Relaxed surfaces of CsRbCa2HfNb2O10 (Pmc21)

Miller indices refer to the conventional cell with roughly a = 31.4 Å, b = 5.6 Å, c = 5.7 Å. A slab's termination, or an adsorbate's site, needn't be the most stable one. Unless it was free, the lattice is the bulk crystal's, which may come from another functional.

A (100) slab (8 Ca, 4 Cs, 4 Hf, 8 Nb, 40 O and 4 Rb atoms), relaxed in r2SCAN with the first 48 atoms held:
68
Lattice="5.5847 0 0 0 5.6883 0 0 0 45.0012" pbc="T T F"
O 1.009 0.219 12.554
Ca 1.381 2.569 12.554
O 4.576 3.063 12.554
Ca 4.204 5.413 12.554
O 3.003 1.288 14.161
O 2.581 4.132 14.161
O 0.231 1.724 14.608
Nb 4.208 2.746 14.572
O 5.354 4.569 14.608
Nb 1.376 5.59 14.572
O 1.581 0.046 16.402
O 4.004 2.891 16.402
Rb 4.281 0.006 16.917
Rb 1.304 2.851 16.917
Cs 4.069 2.837 19.652
Cs 1.515 5.681 19.652
O 1.181 2.806 20.404
O 4.403 5.65 20.404
O 2.576 1.139 22.142
O 3.009 3.983 22.142
Nb 4.16 0.099 22.232
Nb 1.425 2.943 22.232
O 5.394 1.529 22.675
O 0.19 4.373 22.675
Ca 1.378 0.262 24.214
O 1.892 2.621 24.243
Ca 4.207 3.106 24.214
O 3.693 5.465 24.243
O 5.263 1.732 25.815
O 0.321 4.576 25.815
Hf 1.376 2.838 26.242
Hf 4.208 5.682 26.242
O 2.503 1.133 26.655
O 3.082 3.977 26.655
O 4.772 0.212 28.231
Ca 4.111 2.563 28.231
O 0.812 3.056 28.231
Ca 1.474 5.407 28.231
O 2.503 1.133 29.808
O 3.082 3.977 29.808
Hf 1.376 2.838 30.221
Hf 4.208 5.682 30.221
O 5.263 1.732 30.648
O 0.321 4.576 30.648
Ca 1.378 0.262 32.248
O 1.892 2.621 32.22
Ca 4.207 3.106 32.248
O 3.693 5.465 32.22
Rb 4.26 0.007 8.219
Rb 1.325 2.851 8.219
O 1.562 0.043 8.702
O 4.022 2.888 8.702
O 0.237 1.73 10.505
Nb 4.211 2.751 10.532
O 5.347 4.574 10.505
Nb 1.373 5.595 10.532
O 3.005 1.288 10.936
O 2.579 4.132 10.936
O 5.384 1.537 33.785
O 0.201 4.381 33.785
Nb 4.157 0.104 34.23
Nb 1.427 2.948 34.23
O 2.56 1.124 34.329
O 3.025 3.968 34.329
O 1.175 2.812 36.053
O 4.41 5.656 36.053
Cs 1.51 0.01 36.841
Cs 4.074 2.855 36.841

A (011) slab (24 Ca, 12 Cs, 12 Hf, 24 Nb, 120 O and 12 Rb atoms), relaxed in r2SCAN with the first 68 atoms held:
204
Lattice="7.9716 0 0 0 31.3554 0 0 0 27.2827" pbc="T T F"
O 5.372 3.989 12.175
O 5.372 27.367 12.175
O 7.173 1.576 12.276
O 7.126 6.09 12.332
O 7.126 25.266 12.332
O 7.173 29.779 12.276
O 1.758 0 12.417
O 1.321 7.827 12.505
Ca 1.013 15.678 12.482
Ca 4.977 15.678 12.504
O 1.321 23.528 12.505
Rb 1.267 11.314 12.624
Rb 1.267 20.041 12.624
Hf 1.207 1.99 12.667
Hf 5.165 1.99 12.695
Nb 5.275 6 12.734
O 3.568 13.624 12.732
O 6.933 14.071 12.742
O 6.933 17.285 12.742
O 3.568 17.732 12.732
Nb 5.275 25.356 12.734
Hf 1.207 29.366 12.667
Hf 5.165 29.366 12.695
Nb 1.248 6 12.775
O 5.006 7.827 12.812
Rb 5.124 11.314 12.756
Rb 5.124 20.041 12.756
O 5.006 23.528 12.812
Nb 1.248 25.356 12.775
O 0.691 3.989 12.882
O 3.134 5.556 12.896
O 3.134 25.799 12.896
O 0.691 27.367 12.882
O 3.187 2.416 13.131
O 3.187 28.939 13.131
O 4.926 0 13.251
Ca 7.067 0 14.425
O 1.287 14.071 14.433
O 1.287 17.285 14.433
Ca 2.972 0 14.536
O 5.43 5.556 14.617
O 0.881 6.09 14.634
Cs 7.291 8.58 14.588
O 7.376 11.829 14.579
Nb 3.171 13.659 14.595
Nb 7.13 13.659 14.623
O 3.655 15.678 14.555
Nb 3.171 17.696 14.595
Nb 7.13 17.696 14.623
O 7.376 19.526 14.579
Cs 7.291 22.776 14.588
O 0.881 25.266 14.634
O 5.43 25.799 14.617
O 0.825 1.576 14.681
O 5.666 2.416 14.665
O 5.666 28.939 14.665
O 0.825 29.779 14.681
Ca 3.428 4.017 14.848
Cs 3.139 8.58 14.758
O 3.131 11.829 14.842
O 3.131 19.526 14.842
Cs 3.139 22.776 14.758
Ca 3.428 27.338 14.848
Ca 7.387 4.017 14.875
Ca 7.387 27.338 14.875
O 5.274 13.624 15.054
O 7.098 15.678 15.108
O 5.274 17.732 15.054
O 1.007 3.867 7.875
O 1.007 27.488 7.875
O 5.165 3.83 8.046
O 5.174 7.184 7.953
O 5.174 24.171 7.953
O 5.165 27.526 8.046
O 1.135 7.227 8.167
O 1.135 24.128 8.167
O 5.515 0 8.271
O 3.091 1.685 8.51
Rb 1.167 11.664 8.541
Rb 5.213 11.717 8.473
Rb 5.213 19.638 8.473
Rb 1.167 19.691 8.541
O 3.091 29.671 8.51
Hf 5.095 1.924 8.692
Hf 5.095 29.431 8.692
Hf 1.12 2.058 8.77
Nb 1.233 5.546 8.777
Nb 5.218 5.61 8.782
O 7.426 13.87 8.765
O 3.031 14.08 8.825
O 3.031 17.275 8.825
O 7.426 17.485 8.765
Nb 5.218 25.746 8.782
Nb 1.233 25.809 8.777
Hf 1.12 29.298 8.77
O 3.134 5.34 8.91
O 3.134 26.015 8.91
Ca 4.73 15.678 9.003
O 0.923 0 9.054
Ca 1.137 15.678 9.052
O 7.124 5.471 9.203
O 7.124 25.884 9.203
O 7.092 2.13 9.298
O 7.092 29.225 9.298
Cs 3.198 8.267 10.183
Cs 3.198 23.088 10.183
Ca 3.021 0 10.292
Cs 7.159 8.214 10.306
Cs 7.159 23.141 10.306
Ca 6.986 0 10.418
O 3.32 11.755 10.47
O 5.186 14.042 10.531
O 5.186 17.313 10.531
O 3.32 19.601 10.47
O 7.074 11.802 10.643
Nb 7.113 13.652 10.612
Nb 7.113 17.703 10.612
O 7.074 19.553 10.643
O 4.714 1.663 10.664
O 1.53 2.503 10.661
O 4.882 6.001 10.671
Nb 3.113 13.579 10.693
O 7.561 15.678 10.705
Nb 3.113 17.776 10.693
O 4.882 25.355 10.671
O 1.53 28.853 10.661
O 4.714 29.692 10.664
O 1.32 5.508 10.764
O 1.32 25.847 10.764
Ca 7.318 3.946 10.945
Ca 7.318 27.41 10.945
Ca 3.273 4.107 10.98
O 1.22 13.613 11
O 3.023 15.678 11.02
O 1.22 17.743 11
Ca 3.273 27.248 10.98
O 3.243 1.508 16.349
O 1.523 3.985 16.278
O 1.523 27.37 16.278
O 3.243 29.847 16.349
O 5.837 0 16.361
O 3.218 6.129 16.423
Ca 1.141 15.678 16.412
Ca 5.107 15.678 16.361
O 3.218 25.226 16.423
O 3.055 14.128 16.616
O 3.055 17.228 16.616
Hf 1.25 1.939 16.73
Hf 5.257 1.991 16.654
Nb 1.327 6.09 16.682
O 7.538 13.716 16.686
O 7.538 17.64 16.686
Nb 1.327 25.266 16.682
Hf 1.25 29.417 16.73
Hf 5.257 29.365 16.654
O 4.709 3.963 16.784
O 7.215 5.55 16.843
Nb 5.301 5.987 16.83
O 5.377 7.836 16.799
O 5.377 23.519 16.799
Nb 5.301 25.368 16.83
O 7.215 25.805 16.843
O 4.709 27.392 16.784
O 1.068 7.911 16.926
O 1.068 23.444 16.926
O 7.24 2.441 17.031
Rb 1.214 11.522 17.038
Rb 5.241 11.542 16.956
Rb 1.214 19.833 17.038
Rb 5.241 19.814 16.956
O 7.24 28.914 17.031
O 0.964 0 17.402
O 5.276 14.095 18.142
O 5.276 17.26 18.142
Ca 3.324 0 18.377
Ca 3.204 4.059 18.448
Ca 3.204 27.297 18.448
Ca 6.778 0 18.453
Ca 7.74 3.987 18.525
Ca 7.74 27.368 18.525
O 5.032 1.528 18.626
O 1.404 5.623 18.557
Nb 7.163 13.917 18.575
Nb 3.178 13.973 18.562
O 1.287 14.149 18.557
O 1.287 17.206 18.557
Nb 3.178 17.382 18.562
Nb 7.163 17.438 18.575
O 1.404 25.733 18.557
O 5.032 29.828 18.626
O 1.559 2.559 18.666
O 5.025 5.799 18.675
O 5.025 25.557 18.675
O 1.559 28.797 18.666
Cs 3.275 8.213 18.947
Cs 3.275 23.142 18.947
O 3.321 12.238 19.012
O 3.321 19.117 19.012
Cs 7.22 8.088 19.116
Cs 7.22 23.267 19.116
O 7.176 12.257 19.238
O 7.176 19.098 19.238
O 7.166 15.678 19.447
O 3.442 15.678 19.506

A (001) slab (16 Ca, 8 Cs, 8 Hf, 16 Nb, 80 O and 8 Rb atoms), relaxed in r2SCAN with the first 56 atoms held:
136
Lattice="5.5847 0 0 0 31.3554 0 0 0 27.7567" pbc="T T F"
Ca 1.474 0 12.309
Ca 4.204 15.678 12.316
O 3.693 3.989 12.367
O 3.693 27.367 12.367
Nb 1.376 13.659 12.493
Nb 1.376 17.696 12.493
Hf 4.208 1.99 12.584
O 4.403 7.827 12.552
Cs 1.515 8.58 12.583
Rb 4.281 11.314 12.597
O 1.581 11.829 12.637
O 1.581 19.526 12.637
Rb 4.281 20.041 12.597
Cs 1.515 22.776 12.583
O 4.403 23.528 12.552
Hf 4.208 29.366 12.584
Nb 4.16 6 12.689
Nb 4.16 25.356 12.689
O 4.772 0 12.803
O 1.009 15.678 12.81
Ca 1.378 4.017 12.853
Ca 1.378 27.338 12.853
O 2.503 1.576 13.723
O 2.576 6.09 13.73
O 2.576 25.266 13.73
O 2.503 29.779 13.723
O 3.003 14.071 13.878
O 3.003 17.285 13.878
O 5.394 5.556 14.12
O 5.394 25.799 14.12
O 5.263 2.416 14.322
O 0.231 13.624 14.315
O 0.231 17.732 14.315
O 5.263 28.939 14.322
Ca 4.111 0 15.154
O 1.892 3.989 15.211
Ca 1.381 15.678 15.16
O 1.892 27.367 15.211
Nb 4.208 13.659 15.337
Nb 4.208 17.696 15.337
Hf 1.376 1.99 15.429
O 1.181 7.827 15.397
Cs 4.069 8.58 15.427
Rb 1.304 11.314 15.441
Rb 1.304 20.041 15.441
Cs 4.069 22.776 15.427
O 1.181 23.528 15.397
Hf 1.376 29.366 15.429
Nb 1.425 6 15.533
O 4.004 11.829 15.481
O 4.004 19.526 15.481
Nb 1.425 25.356 15.533
O 0.812 0 15.647
Ca 4.207 4.017 15.697
O 4.576 15.678 15.654
Ca 4.207 27.338 15.697
Rb 1.505 11.626 8.303
O 2.994 17.829 8.362
O 0.25 17.721 8.737
O 5.413 5.543 8.832
O 0.693 14.111 8.815
Rb 1.522 20.097 8.833
O 5.431 25.796 8.827
O 5.174 2.108 8.906
O 3.991 12.373 8.91
O 5.175 29.245 8.919
Cs 4.225 8.18 9.127
Ca 1.755 16.162 9.217
Cs 4.234 23.043 9.184
O 1.996 3.96 9.447
O 1.454 7.638 9.533
O 1.997 27.397 9.466
Ca 4.365 31.349 9.521
O 4.039 15.634 9.641
Nb 4.286 18.018 9.622
O 1.455 23.695 9.58
Nb 4.684 13.89 9.655
O 1.179 0.002 9.809
Hf 1.28 2.078 9.813
Hf 1.284 29.268 9.821
Nb 1.282 5.846 9.894
O 4.267 19.84 9.911
Nb 1.281 25.487 9.901
Ca 4.176 27.338 9.943
Ca 4.169 3.985 9.952
O 3.149 1.594 10.894
O 3.173 6.001 10.935
O 3.175 25.355 10.947
O 3.144 29.782 10.903
O 2.633 17.347 11.148
O 2.6 14.013 11.2
O 0.331 5.556 11.52
O 5.273 13.633 11.494
O 0.327 25.807 11.523
O 0.426 2.331 11.581
O 5.322 17.612 11.556
O 0.431 29.035 11.592
O 3.151 1.701 16.585
O 2.493 14.111 16.646
O 3.149 29.644 16.592
O 3.096 5.967 16.669
O 3.091 25.393 16.697
O 2.489 17.215 16.857
O 0.228 5.513 16.975
O 0.205 25.846 16.981
O 0.258 2.247 17.193
O 0.249 29.111 17.186
O 5.282 13.705 17.292
O 5.15 17.829 17.33
Ca 4.131 15.479 17.948
Ca 1.307 0.008 18.129
Nb 1.504 13.689 18.193
Nb 1.168 17.432 18.168
Hf 4.044 1.888 18.333
Hf 4.051 29.472 18.337
Nb 3.938 5.793 18.399
O 1.487 11.884 18.441
Nb 3.978 25.572 18.401
Ca 1.195 3.806 18.527
Rb 4.021 19.987 18.463
Ca 1.216 27.56 18.477
Rb 4.235 11.532 18.587
O 4.678 0 18.742
O 4.475 3.921 18.802
O 4.506 27.429 18.817
Cs 1.524 8.425 18.942
O 0.723 15.749 18.851
O 4.525 7.403 18.974
O 4.568 24.01 19.127
O 2.309 1.897 19.188
O 1.566 18.851 19.219
O 2.316 29.448 19.19
O 2.359 5.654 19.274
O 2.858 14.208 19.333
O 2.401 25.764 19.309
Cs 1.545 23.374 20.217

A (111) slab (24 Ca, 12 Cs, 12 Hf, 24 Nb, 120 O and 12 Rb atoms), relaxed in r2SCAN with the first 71 atoms held:
204
Lattice="7.9716 0 0 3.9125 31.6076 0 0 0 28.0902" pbc="T T F"
O 8.706 24.442 11.943
O 5.284 24.973 11.994
Rb 5.18 10.352 12.143
Rb 9.036 10.336 12.274
Ca 3.281 26.471 12.417
Ca 7.241 26.467 12.443
O 5.52 28.082 12.437
O 7.481 12.63 12.542
Ca 6.921 30.509 12.504
O 2.874 13.072 12.608
Ca 4.925 14.699 12.552
Ca 8.889 14.696 12.574
O 8.65 28.913 12.559
Ca 10.797 30.495 12.614
O 4.738 0.433 12.957
O 1.607 1.268 13.047
O 2.874 16.26 13.013
O 7.481 16.705 13.06
Rb 5.18 19.01 13.244
Ca 7.34 2.833 13.43
O 1.371 4.389 13.395
Rb 9.036 18.993 13.374
Ca 3.328 2.83 13.456
O 4.793 4.916 13.479
O 5.234 22.484 13.566
O 3.067 24.229 13.613
Cs 3.232 7.392 13.747
O 9.284 26.334 13.722
Cs 7.051 7.371 13.915
O 8.919 22.445 13.87
Nb 9.187 24.268 14.023
O 3.317 10.617 14.148
Nb 5.161 24.263 14.064
O 11.085 28.714 14.126
O 7.046 24.687 14.24
O 5.199 12.859 14.286
O 7.044 10.584 14.409
Nb 3.07 12.427 14.423
Nb 7.084 12.43 14.395
O 4.604 26.244 14.424
O 7.173 0.234 14.524
Hf 5.12 28.254 14.462
Hf 9.078 28.251 14.49
O 5.671 30.26 14.465
O 7.568 14.438 14.609
O 5.372 2.639 14.728
O 5.199 16.047 14.691
O 9.187 12.337 14.846
Nb 3.07 16.431 14.931
Nb 7.084 16.435 14.904
O 7.099 27.773 14.869
Hf 1.207 0.594 14.964
Hf 5.165 0.591 14.992
O 7.126 4.704 15.149
O 3.317 18.252 15.118
O 3.039 14.368 15.157
O 8.839 30.155 15.292
O 0.691 2.55 15.43
O 9.187 16.412 15.364
O 7.044 18.219 15.379
O 3.187 0.959 15.478
Nb 5.275 4.564 15.536
O 1.321 6.406 15.539
Cs 3.232 21.475 15.537
O 3.134 4.104 15.641
Nb 1.248 4.559 15.577
Cs 7.051 21.453 15.705
O 5.006 6.367 15.844
O 4.793 23.939 15.897
O 9.343 24.471 15.947
Rb 1.267 9.85 16.097
Rb 9.1 11.569 8.12
Rb 5.094 11.393 8.231
O 9.146 28.459 8.448
Ca 11.119 27.512 8.581
O 4.482 29.451 8.639
O 3.339 13.412 8.655
O 6.967 13.578 8.722
Ca 7.227 27.188 8.722
Ca 6.323 30.995 8.833
Ca 10.899 31.336 8.789
O 0.834 0.917 8.997
O 5.541 1.589 9.068
Ca 8.632 15.171 9.136
O 6.954 16.771 9.144
O 3.354 16.964 9.124
Rb 9.134 19.166 9.145
Ca 5.063 15.169 9.195
Rb 5.067 19.154 9.208
Cs 7.088 7.299 9.353
O 9.127 23.127 9.433
O 5.127 26.802 9.43
O 7.016 24.948 9.523
O 5.277 4.831 9.622
O 0.782 5.164 9.584
O 4.828 23.202 9.598
Ca 7.112 3.352 9.705
Ca 3.371 3.512 9.692
Cs 3.068 7.543 9.71
O 7.238 11.078 10.038
Nb 5.146 24.876 10.113
O 10.951 25.298 10.071
O 6.963 29.105 10.093
O 3.014 11.099 10.2
Nb 9.05 24.753 10.19
O 9.097 13.328 10.425
Nb 3.05 12.944 10.492
O 8.548 26.75 10.47
Hf 9.011 28.809 10.52
O 9.621 30.712 10.526
O 3.115 0.557 10.596
Nb 7.035 12.851 10.561
Hf 4.967 28.79 10.579
O 5.133 12.84 10.808
O 3.496 14.927 10.801
O 9.094 16.589 10.847
O 10.985 28.211 10.814
O 1.453 3.089 10.874
Hf 5.081 1.107 10.989
Nb 3.046 16.946 11.002
Hf 1.139 1.17 11.059
O 6.933 14.888 11.084
Nb 7.031 17.02 11.088
O 7.223 18.864 11.071
O 3.107 5.237 11.237
O 3.022 18.788 11.237
O 5.134 16.934 11.338
O 4.775 30.619 11.287
O 7.114 1.424 11.449
O 4.614 2.99 11.494
Nb 1.159 5.132 11.509
O 5.293 6.998 11.491
Cs 7.112 21.956 11.546
Nb 5.167 5.151 11.603
O 7.073 4.597 11.745
O 0.964 6.968 11.682
Cs 3.054 21.986 11.699
O 3.499 12.159 16.412
O 6.981 12.63 16.41
Ca 9.014 14.198 16.398
O 9.775 27.701 16.361
Ca 5.067 14.188 16.466
O 4.795 28.503 16.525
Ca 10.933 29.94 16.497
Ca 3.255 25.624 16.589
Ca 7.226 25.723 16.644
Rb 5.209 9.795 16.683
O 6.983 15.693 16.814
Ca 7.07 29.882 16.812
O 3.479 16.135 16.949
O 4.696 31.593 16.937
O 5.644 0.822 17.022
O 5.429 3.774 17.344
Ca 3.386 2.264 17.364
Ca 7.394 2.33 17.408
O 0.834 4.384 17.467
O 9.155 21.763 17.596
Rb 9.173 18.349 17.708
O 7.13 23.731 17.712
Rb 5.078 18.396 17.84
O 9.208 12.322 17.881
O 5.16 21.706 17.901
O 5.221 25.83 17.886
O 7.208 27.878 18.03
O 3.158 23.861 18.098
Nb 5.161 23.507 18.238
Nb 9.12 23.489 18.223
Nb 3.109 12.09 18.316
Nb 7.115 12.187 18.34
O 5.213 12.337 18.312
O 9.185 15.495 18.346
O 9.055 25.715 18.267
Hf 9.269 27.656 18.261
Hf 5.122 27.78 18.337
O 9.309 29.809 18.253
O 3.255 0.079 18.426
O 7.257 10.445 18.659
O 5.205 15.319 18.692
Hf 5.303 0.1 18.815
O 3.229 4.154 18.818
O 3.153 10.365 18.82
Nb 3.117 15.586 18.786
Nb 7.099 15.553 18.775
Hf 5.119 31.561 18.868
O 11.169 27.594 18.957
O 1.467 2.065 19.106
O 5.291 29.658 19.199
O 7.234 0.329 19.301
Nb 1.399 3.967 19.271
O 7.186 3.667 19.435
Nb 5.293 3.818 19.383
O 3.105 13.705 19.395
O 7.374 13.736 19.501
O 7.198 17.171 19.509
O 4.85 2.022 19.676
Cs 3.238 7.352 19.693
O 3.147 17.053 19.758
O 8.981 23.275 19.987
O 5.318 23.564 20.015
Cs 7.031 21.232 20.372
O 1.355 5.041 20.712
O 5.069 5.048 20.674
Cs 11.03 25.107 20.88
Cs 7.198 5.034 22.442
